Relaxed point defects in Sc4S5Te (C2/m)

Each is one defect in a periodic cell, named by the atoms that it adds and removes. Nearby atoms may have rearranged, and its site needn't be the most stable one. Unless it was free, the lattice is the bulk crystal's, which may come from another functional.

One Sc vacancy (S30Sc23Te6), relaxed in r2SCAN:
59
Lattice="0 -11.1839 0 -9.8937 5.592 0.2764 7.9741 -16.7759 -12.5556" pbc="T T T"
Sc 4.673 -18.742 -12.455
Sc 4.754 -25.902 -12.41
Sc 4.629 -22.349 -12.368
Te -1.18 -17.232 -11.106
S 5.86 -20.525 -11.045
S 2.531 -18.527 -10.987
S 2.499 -14.986 -10.982
S -0.73 -12.989 -10.876
S 5.487 -24.106 -10.8
S -0.656 -20.653 -10.849
Te 5.819 -16.744 -10.673
Te 2.464 -22.313 -10.597
Sc 3.315 -16.749 -9.271
Sc 0.009 -11.173 -9.16
Sc -3.363 -16.805 -9.053
S 4.433 -18.574 -7.713
S 1.269 -16.771 -7.708
S 4.43 -14.96 -7.7
S 4.588 -11.168 -7.701
S 1.15 -12.987 -7.59
S -1.993 -11.186 -7.555
S 1.148 -9.377 -7.585
S -2.143 -14.994 -7.547
S -2.15 -7.374 -7.533
Sc 2.332 -18.658 -6.256
Sc 2.324 -14.881 -6.245
Sc 2.335 -11.181 -6.205
Sc -0.96 -16.769 -6.14
Sc -0.96 -13.079 -6.14
Sc -4.255 -11.181 -6.074
Sc -0.96 -9.293 -6.14
Sc -4.243 -14.881 -6.034
Sc -4.251 -7.474 -6.023
S 0.224 -14.994 -4.732
S -3.07 -12.987 -4.689
S 0.073 -11.186 -4.724
S -3.067 -9.377 -4.694
S 0.23 -7.374 -4.746
S -6.508 -11.168 -4.578
S -6.352 -7.391 -4.567
S -3.189 -5.587 -4.571
S -6.349 -3.776 -4.58
Sc 1.444 -5.621 -3.226
Sc -1.928 -11.173 -3.119
Sc -5.234 -5.565 -3.008
Te -4.384 0.055 -1.682
Te -7.738 -5.56 -1.606
S -7.407 -1.738 -1.479
S -1.264 -9.469 -1.43
S -1.189 -1.805 -1.403
S -4.451 -7.343 -1.292
S -4.419 -3.802 -1.298
Te -0.74 -6.048 -1.174
S -7.779 1.842 -1.234
Sc 0 -11.068 0
Sc 0 -3.463 0
Sc -6.673 -3.534 0.131
Sc -6.548 0.019 0.089
Sc -6.593 3.626 0.176
